Relaxed structures: amorphous Ta52Ba19La17Ge12 oxide

A learned potential made each cell by melting and quenching, and DFT then relaxed it at 0 K.

A cell of the glass, with its volume free (Ba6Ge4La6O68Ta18), relaxed in r2SCAN+rVV10:
102
Lattice="11.4734 0 0 0 11.4734 0 0 0 11.4734" pbc="T T T"
O 7.269 8.014 0.122
O 2.691 11.223 0.098
O 2.575 2.656 0.225
Ta 3.807 1.147 0.424
O 9.439 0.362 0.543
O 10.11 8.526 0.666
O 11.302 2.713 1.01
O 5.667 5.666 0.995
O 5.265 11.464 1.261
Ge 6.201 3.983 1.516
Ge 6.605 7.07 1.503
O 5.107 2.579 1.707
O 7.872 3.705 2.003
O 2.144 5.887 2.013
Ba 10.795 6.182 1.972
Ba 8.083 9.92 2.143
O 5.74 8.293 2.294
O 0.932 8.97 2.268
Ba 3.598 9.468 2.274
O 3.259 1.018 2.426
O 8.004 6.42 2.382
La 9.741 1.89 2.54
O 7.391 1.057 2.891
Ta 5.582 0.958 2.981
O 10.396 10.999 2.97
O 5.961 4.672 3.344
O 9.688 4.276 3.64
O 0.74 2.366 3.727
Ta 7.895 4.922 3.735
Ta 0.016 9.719 3.69
Ta 2.413 5.733 3.81
O 10.188 8.228 3.806
Ta 2.482 1.84 3.94
O 5.374 10.776 3.99
O 1.535 11.15 3.959
O 2.905 3.822 4.069
O 2.998 7.621 4.081
O 4.733 1.955 4.394
O 0.699 5.721 4.358
O 7.498 9.055 4.455
O 9.886 1.552 4.929
O 8.186 6.382 4.971
O 7.406 3.748 5.289
Ta 8.965 8.107 5.325
La 11.169 3.798 5.464
La 4.986 3.948 5.521
O 0.889 9.296 5.478
O 7.466 11.392 5.479
Ta 6.119 9.925 5.628
O 2.636 1.037 5.662
O 3.496 5.857 5.681
Ge 3.602 7.967 5.718
O 3.567 9.816 5.7
O 9.806 10.064 5.703
Ge 2.014 10.733 5.656
O 5.361 7.988 5.956
Ta 9.109 0.407 6.126
O 10.032 7.422 6.714
O 7.584 8.651 6.859
O 9.477 4.524 6.998
O 8.33 1.913 7.135
O 0.159 2.252 7.134
Ta 7.834 3.7 7.225
O 6.521 5.367 7.202
O 2.734 7.626 7.213
O 3.34 3.818 7.334
O 5.792 10.664 7.271
O 1.346 11.1 7.349
O 0.755 5.202 7.351
Ta 2.567 5.493 7.452
Ta 6.663 7.192 7.736
La 11.13 9.161 7.703
O 9.982 0.058 7.927
Ba 3.917 0.942 7.915
O 5.964 2.816 8.01
Ta 0.326 0.956 8.368
O 5.25 7.737 8.809
La 10.342 5.433 8.987
O 7.954 7.029 9.04
O 3.782 10.002 9.072
O 8.095 3.763 9.196
O 3.024 6.103 9.156
O 1.403 8.645 9.209
Ta 3.239 8.266 9.258
O 1.724 1.633 9.453
O 10.521 7.727 9.494
Ta 6.653 2.568 9.755
O 7.734 1.009 9.893
O 10.676 1.901 9.862
O 11.325 10.9 9.902
Ba 6.104 10.161 10.039
O 8.74 9.862 10.08
Ta 9.48 0.125 10.227
O 4.982 1.393 10.341
O 0.682 4.472 10.385
Ta 9.072 7.785 10.754
Ta 0.748 2.728 10.911
O 3.148 8.14 11.142
O 6.19 3.675 11.153
O 9.435 6.011 11.163
La 0.856 9.378 11.331
Ba 3.396 5.198 11.397

A cell of the glass, with its volume free (Ba7Ge4La5O65Ta17), relaxed in r2SCAN+rVV10:
98
Lattice="11.3846 0 0 0 11.3846 0 0 0 11.3846" pbc="T T T"
Ta 7.766 6.278 0.105
Ta 10.937 0.129 0.286
O 1.334 0.977 0.411
O 0.976 5.623 0.42
O 7.286 0.804 0.521
O 3.47 7.022 0.549
Ta 2.588 10.789 0.638
Ta 2.978 5.29 0.771
O 0.817 9.933 1.037
Ba 8.734 2.877 1.217
O 2.514 3.219 1.182
O 7.85 7.968 1.164
O 3.841 0.842 1.31
Ta 5.804 0.369 1.494
O 4.637 4.788 1.712
O 9.762 11.358 1.674
O 7.26 5.372 1.839
O 9.754 6.298 1.857
O 0.554 7.737 2.094
O 3.197 9.529 2.07
Ta 0.154 5.636 2.261
O 10.941 3.938 2.502
O 2.18 5.347 2.635
O 6.201 10.335 2.624
O 5.872 1.805 2.682
O 1.559 11.31 2.848
Ge 5.715 5.605 2.903
Ta 8.401 7.234 2.94
Ta 1.37 9.223 2.92
La 3.779 2.72 3.034
O 6.442 7.237 3.283
O 4.25 6.384 3.824
O 9.111 8.657 3.772
O 8.364 2.591 3.894
La 4.701 8.874 3.851
O 5.778 4.193 4.008
Ba 8.776 11.21 3.999
O 2.335 8.012 4.14
O 0.482 5.94 4.256
O 0.312 9.807 4.412
Ta 2.489 6.04 4.489
O 8.602 6.006 4.477
Ta 1.149 0.308 4.704
O 2.276 1.894 4.693
O 10.899 1.132 4.848
Ge 7.003 3.172 4.758
O 3.137 10.682 4.867
O 3.063 4.248 5.009
Ba 10.408 3.716 5.12
O 6.123 1.854 5.624
O 6.182 6.894 6.075
O 7.503 4.135 6.157
Ba 11.009 7.984 6.195
O 4.784 9.363 6.161
Ta 7.897 6.08 6.313
Ta 2.811 2.885 6.43
O 7.057 10.404 6.44
O 2.253 6.42 6.461
O 8.24 8.047 6.741
O 1.378 11.35 6.651
Ta 3.257 10.657 6.76
O 1.068 3.176 6.931
O 9.796 5.811 6.935
Ta 6.911 0.781 7.015
O 3.676 1.219 6.977
O 8.623 1.297 7.005
Ta 6.366 8.587 7.142
O 2.217 9.04 7.287
O 3.56 4.03 7.672
Ge 2.991 7.511 7.657
O 4.713 7.527 7.995
O 7.695 5.736 8.249
Ba 10.94 1.415 8.315
O 4.393 10.519 8.423
O 6.355 0.887 8.808
La 1.425 4.836 8.802
O 11.2 6.734 8.919
O 6.667 8.878 8.934
O 10.509 4.11 8.964
Ta 9.545 5.688 8.968
Ba 5.712 4.274 9.085
O 2.494 7.027 9.271
O 1.492 2.63 9.633
Ge 4.778 0.362 9.677
O 2.995 0.39 10.244
O 4.635 2.116 10.237
La 4.616 8.284 10.277
O 10.673 10.177 10.336
O 9.108 7.153 10.352
O 3.274 4.372 10.486
O 8.448 4.714 10.618
O 6.124 6.426 10.707
O 10.152 1.517 10.769
La 0.636 8.032 10.808
O 2.596 9.381 10.759
Ba 8.095 9.912 10.785
Ta 2.759 2.307 10.896
O 5.244 10.656 11.08

A cell of the glass, with its volume free (Ba6Ge4La6O68Ta18), relaxed in r2SCAN+rVV10:
102
Lattice="11.4414 0 0 0 11.4414 0 0 0 11.4414" pbc="T T T"
Ba 7.04 6.325 0.202
O 1.728 5.278 0.307
O 9.352 5.163 0.368
Ta 5.445 9.302 0.498
O 10.696 7.897 0.706
O 1.51 9.759 0.658
Ta 1.07 1.636 1.008
Ta 6.776 2.634 1.12
O 9.134 10.526 1.193
O 11.438 3.018 1.361
O 5.04 2.103 1.534
La 3.547 3.882 1.54
Ta 10.932 9.76 1.464
O 4.069 10.235 1.609
La 11.272 5.445 1.721
O 7.094 0.577 1.752
O 0.067 0.165 1.933
O 8.431 2.948 2.042
O 6.213 4.421 2.07
O 6.054 8.543 2.192
O 2.44 1.75 2.259
Ta 2.514 9.319 2.313
O 2.961 7.579 2.559
O 0.648 9.169 2.933
Ta 8.296 11.057 2.889
O 1.731 4.545 3.105
O 9.799 9.724 3.349
Ba 4.725 0.599 3.409
O 11.023 6.803 3.689
O 9.116 1 3.823
O 10.732 3.64 3.833
O 8.147 7.73 3.839
O 4.193 4.094 3.928
O 5.537 6.417 3.882
Ta 8.891 3.094 3.965
Ta 6.048 4.387 3.984
O 2.681 10.313 3.986
O 6.737 2.566 4.103
Ta 6.308 8.146 4.051
O 7.069 10.291 4.084
O 8.066 4.806 4.225
Ge 0.949 3.726 4.47
La 0.199 11.125 4.488
La 2.975 6.236 4.559
Ta 9.899 7.867 4.636
O 4.765 9.184 4.77
O 1.349 2.091 5.169
O 1.248 4.882 5.704
O 9.023 2.869 5.831
O 10.886 9.044 5.865
O 6.012 4.524 6.004
O 9.538 6.728 6.05
O 6.526 7.648 5.994
Ta 3.362 9.726 5.96
O 2.357 8.225 6.089
O 10.237 0.092 6.246
O 1.93 11.091 6.208
Ba 7.52 0.768 6.32
O 3.868 2.905 6.475
Ta 2.627 1.478 6.615
O 3.719 5.9 6.749
La 8.192 4.988 6.838
O 4.224 0.207 6.866
O 8.267 9.451 6.88
Ge 4.558 4.427 7.003
Ba 0.374 6.539 7.422
Ta 6.566 8.706 7.526
O 4.582 9.179 7.513
Ta 10.028 10.046 7.491
Ba 10.695 2.056 7.944
O 10.089 4.626 8.05
O 7.597 2.643 8.061
O 1.84 1.791 8.151
O 0.328 10.557 8.376
O 6.511 10.601 8.364
O 5.206 4.385 8.632
O 9.19 11.383 8.592
O 6.685 7.476 8.815
O 9.942 8.555 8.827
O 2.019 4.903 8.941
Ta 4.792 11.257 8.881
O 5.176 1.623 9.1
Ba 3.499 7.06 9.137
Ta 6.473 3.133 9.441
O 3.037 10.573 9.371
O 7.887 4.7 9.57
O 1.144 8.381 9.807
O 10.777 6.397 9.926
Ta 9.791 4.814 9.989
Ta 1.234 10.419 9.998
O 11.218 3.555 10.226
Ge 10.871 8.162 10.325
Ge 1.516 4.148 10.386
La 8.101 11.039 10.557
O 0.841 0.655 10.738
O 5.361 10.83 10.672
O 7.435 1.951 10.815
O 10.761 9.987 10.844
O 2.3 2.766 11.199
O 5.921 3.875 11.201
O 4.645 7.84 11.253
O 7.205 9.048 11.314

A cell of the glass, with its volume free (Ba7Ge4La6O69Ta18), relaxed in r2SCAN+rVV10:
104
Lattice="11.6399 0 0 0 11.6399 0 0 0 11.6399" pbc="T T T"
O 9.438 1.243 0.04
O 10.551 5.592 0.23
O 3.665 5.654 0.197
O 4.48 0.141 0.303
Ta 5.9 1.64 0.316
O 11.637 2.984 0.322
La 7.891 5.513 0.391
Ta 9.778 9.148 0.649
Ge 2.883 0.344 1.02
O 4.342 2.801 0.996
O 8.802 7.636 1.175
O 2.661 10.217 1.429
Ta 11.225 4.434 1.552
O 1.303 5.348 1.643
O 11.465 8.997 1.679
O 11.532 0.543 1.777
Ge 2.958 5.975 1.783
O 8.844 10.292 1.769
O 9.219 3.987 1.878
O 6.295 4.709 1.889
O 5.675 9.052 2.027
O 6.427 1.915 2.116
O 2.973 7.713 2.051
O 2.478 1.325 2.399
Ba 8.869 1.198 2.528
Ta 5.112 3.523 2.635
Ta 3.998 9.404 2.643
O 3.647 4.791 2.87
O 0.063 3.027 2.958
O 10.692 5.476 3.259
O 4.359 11.172 3.277
Ta 0.561 1.229 3.368
Ge 9.156 4.636 3.589
Ba 7.919 8.774 3.72
La 0.795 8.954 3.736
O 8.001 5.966 3.879
O 4.566 2.123 4.032
O 1.625 11.245 4.078
Ta 3.352 0.765 4.398
O 3.472 9.045 4.419
O 10.751 0.769 4.512
O 5.961 4.115 4.472
O 8.932 3.289 4.606
O 2.768 6.671 4.628
O 1.871 2.112 4.705
Ba 1.044 4.907 4.828
O 5.804 7.441 4.878
O 10.632 9.829 5.116
Ta 6.601 5.67 5.218
O 6.98 10.837 5.407
O 0.1 7.487 5.48
Ta 3.935 7.564 5.662
Ba 7.03 2.095 5.947
O 8.808 7.907 6.089
O 3.409 0.739 6.291
Ta 10.749 11.46 6.286
O 4.816 5.856 6.446
O 2.911 3.837 6.477
O 0.292 3.23 6.649
Ta 10.503 8.321 6.604
O 7.544 5.183 6.684
Ta 1.78 2.18 6.783
O 4.764 9.25 6.835
O 0.741 0.502 6.853
O 9.367 0.757 7.047
Ta 6.288 10.447 7.058
O 2.831 7.724 7.233
Ge 4.114 4.58 7.461
O 10.65 10.022 7.632
O 5.844 0.474 7.7
O 5.408 3.417 7.714
O 7.692 9.891 8.116
O 10.552 7.24 8.216
Ba 10.126 3.411 8.288
Ba 7.705 7.212 8.394
O 2.335 2.176 8.571
Ta 3.725 8.75 8.64
O 7.811 2.407 8.713
O 5.169 7.365 8.757
La 3.792 0.422 8.945
O 2.395 10.053 9.048
O 3.687 5.1 9.088
O 5.065 10.013 9.312
Ta 6.368 3.265 9.429
O 0.403 5.11 9.545
La 8.991 11.476 9.458
O 11.054 1.309 9.563
O 9.079 5.561 9.794
O 6.261 5.132 9.877
Ta 10.793 6.342 9.992
O 4.973 2.142 10.123
Ta 4.712 6.388 10.34
O 3.279 7.859 10.334
O 8.572 9.434 10.717
Ba 2.296 3.57 10.769
O 11.164 8.011 10.851
La 1.287 9.437 11.139
O 10.941 10.708 11.15
O 6.944 0.258 11.168
O 1.797 0.591 11.295
O 7.024 3.078 11.294
O 6.081 7.219 11.334
Ta 11.226 1.064 11.408
La 6.371 9.641 11.395

A cell of the glass, with its volume free (Ba6Ge4La6O68Ta18), relaxed in r2SCAN+rVV10:
102
Lattice="11.5553 0 0 0 11.5553 0 0 0 11.5553" pbc="T T T"
O 9.772 2.255 0.004
O 6.345 7.181 0.164
Ba 1.692 2.342 0.316
Ta 4.763 8.184 0.347
Ta 6.911 11.041 0.442
O 3.128 9.424 0.452
O 0.115 4.319 0.835
O 3.267 6.85 0.896
Ta 1.706 8.319 0.88
O 8.863 8.449 1.054
O 0.18 9.437 1.079
Ge 3.705 5.157 1.299
O 7.817 0.93 1.403
Ta 9.52 1.685 1.674
Ba 5.792 2.655 1.674
O 0.482 6.858 1.664
Ge 10.097 9.394 1.743
La 7.749 6.497 1.903
O 3.389 1.909 2.215
O 5.179 5.223 2.239
O 6.868 10.171 2.17
O 10.131 11.163 2.166
O 4.923 8.375 2.256
O 11.411 1.65 2.354
O 2.374 4.768 2.434
Ta 0.453 5.047 2.49
O 8.843 3.108 2.731
O 10.059 5.716 2.901
O 2.086 8.473 2.909
O 1.749 11.211 3.179
Ge 0.053 0.167 3.27
O 4.679 11.202 3.271
Ge 3.255 0.668 3.368
O 10.387 8.805 3.412
Ta 5.702 9.559 3.6
O 11.365 3.772 3.814
Ta 0.556 7.953 3.795
O 6.819 7.749 3.858
Ta 9.55 4.334 4.138
O 7.833 5.375 4.132
O 8.208 0.481 4.232
O 0.996 6.179 4.208
Ba 4.025 6.456 4.324
O 4.265 9.034 4.825
O 11.2 11.369 4.898
O 2.978 1.186 5.05
O 5.617 1.903 5.342
O 6.601 9.938 5.356
Ta 7.454 1.487 5.524
Ta 7.494 6.79 5.485
O 0.822 8.598 5.464
O 8.558 3.053 5.571
La 9.192 10.185 5.698
O 10.108 5.068 5.84
O 8.916 7.855 5.847
O 4.262 4.272 5.917
La 2.007 10.577 6.116
Ta 3.904 2.532 6.278
O 5.929 7.355 6.368
Ba 0.937 5.648 6.683
Ta 5.196 9.255 6.682
O 2.017 3.151 6.779
O 7.669 5.335 6.817
O 4.276 10.904 6.932
O 7.989 0.485 6.962
O 3.534 8.282 7.224
Ta 9.087 4.203 7.332
O 10.642 2.815 7.396
O 0.184 10.47 7.685
O 1.886 0.834 7.807
O 4.496 2.2 8.009
Ta 0.788 2.554 8.132
O 9.221 9.541 8.081
O 0.653 7.772 8.219
O 6.09 9.518 8.332
O 2.694 6.018 8.468
O 8.073 3.242 8.706
O 9.844 5.147 8.774
Ta 10.867 9.017 8.832
Ta 2.658 7.802 8.9
O 2.537 9.87 8.957
Ba 4.749 4.703 9.151
Ba 9.207 0.837 9.27
O 0.982 3.954 9.304
Ta 1.272 11.295 9.337
La 4.597 11.486 9.257
O 7.133 6.01 9.411
O 0.173 1.369 9.601
La 7.626 8.348 9.826
O 9.98 7.787 9.966
O 4.175 7.676 10.055
Ta 8.05 4.641 10.2
O 11.379 10.272 10.178
O 2.632 0.444 10.44
La 11.314 5.843 10.581
O 1.436 7.654 10.652
O 8.252 10.583 10.826
O 5.715 9.696 11.148
O 5.834 0.777 11.17
O 6.727 3.895 11.187
O 3.685 4.087 11.513
O 9.102 5.476 11.521

A cell of the glass, with its volume free (Ba7Ge4La6O69Ta18), relaxed in r2SCAN+rVV10:
104
Lattice="11.516 0 0 0 11.516 0 0 0 11.516" pbc="T T T"
O 2.463 7.477 0.022
Ta 4.851 3.264 0.172
O 7.973 6.461 0.163
O 5.26 1.339 0.352
O 8.029 0.649 0.482
Ba 7.28 9.324 0.63
Ba 1.627 5.197 0.724
O 3.075 2.775 1.111
Ta 4.018 7.789 1.059
O 10.77 0.487 1.209
Ta 1.544 1.675 1.246
O 10.505 5.459 1.285
O 3.39 9.611 1.403
Ge 9.162 6.545 1.453
Ta 10.707 9.967 1.523
O 0.979 9.291 1.596
O 5.667 3.818 1.725
O 9.834 8.186 1.657
O 0.452 2.993 1.84
O 3.983 6.077 1.831
O 8.732 2.842 1.995
Ta 9.01 1.031 2.194
O 2.097 0.329 2.445
O 9.052 10.473 2.364
O 5.563 8.184 2.455
O 8.333 6.207 2.984
Ta 2.192 9.935 3.028
Ba 5.261 1.586 3.119
La 5.903 5.633 3.148
O 2.406 8.042 3.461
O 0.076 10.34 3.513
Ba 10.402 4.159 3.648
O 7.687 0.646 3.656
O 10.272 1.433 3.667
O 4.229 10.336 3.656
O 1.848 4.982 4.046
Ta 5.22 8.822 4.317
Ba 9.521 8.114 4.408
O 4.673 3.933 4.489
O 7.054 9.299 4.479
Ge 10.95 0.135 4.627
O 4.538 7.069 4.583
O 3.418 1.335 4.811
Ta 2.43 6.587 4.829
O 2.199 10.342 4.982
O 9.591 10.642 5.249
O 0.434 6.815 5.337
Ta 7.586 11.131 5.32
O 5.756 0.136 5.437
Ta 3.774 11.23 5.648
O 0.508 0.884 5.727
La 1.998 2.976 5.658
O 6.586 5.477 5.788
O 9.419 5.573 5.897
O 4.683 9.462 6.104
Ta 5.159 4.147 6.274
O 3.323 5.588 6.305
O 2.515 7.918 6.302
O 6.489 2.841 6.397
O 8.173 0.887 6.569
O 0.321 4.399 6.604
Ge 7.98 5.483 6.88
Ta 11.104 6.231 7.027
Ba 0.624 9.683 7.046
O 7.436 9.824 6.976
O 10.001 7.917 7.087
O 3.741 3.15 7.225
O 3.29 0.145 7.439
O 9.887 2.373 7.692
Ta 7.755 2.22 7.826
O 7.772 6.872 7.896
Ta 2.912 7.013 7.934
O 1.378 2.335 8.098
O 7.956 4.171 8.081
O 0.861 7.08 8.094
Ta 8.538 8.85 8.114
O 5.31 4.733 8.25
Ta 11.266 3.397 8.323
O 4.748 7.331 8.337
O 10.502 5.186 8.602
O 6.235 1.394 8.652
La 5.033 9.692 8.661
O 9.714 10.165 8.674
O 2.5 5.259 8.841
O 2.718 8.745 8.828
Ge 3.793 4.056 8.926
O 0.979 11.247 8.99
Ta 2.486 0.913 9.122
O 7.398 8.611 9.575
O 8.443 1.673 9.653
O 3.57 2.514 9.833
La 6.33 6.307 9.794
O 3.52 11.135 9.994
La 10.478 0.455 10.075
O 11.138 2.949 10.136
O 6.287 10.828 10.317
Ta 6.699 1.084 10.571
O 6.484 3.198 10.67
O 4.296 4.802 10.679
La 1.829 9.592 10.813
O 1.448 1.077 10.979
Ba 9.023 3.951 11.108
O 5.203 7.952 11.155
O 10.83 9.885 11.174
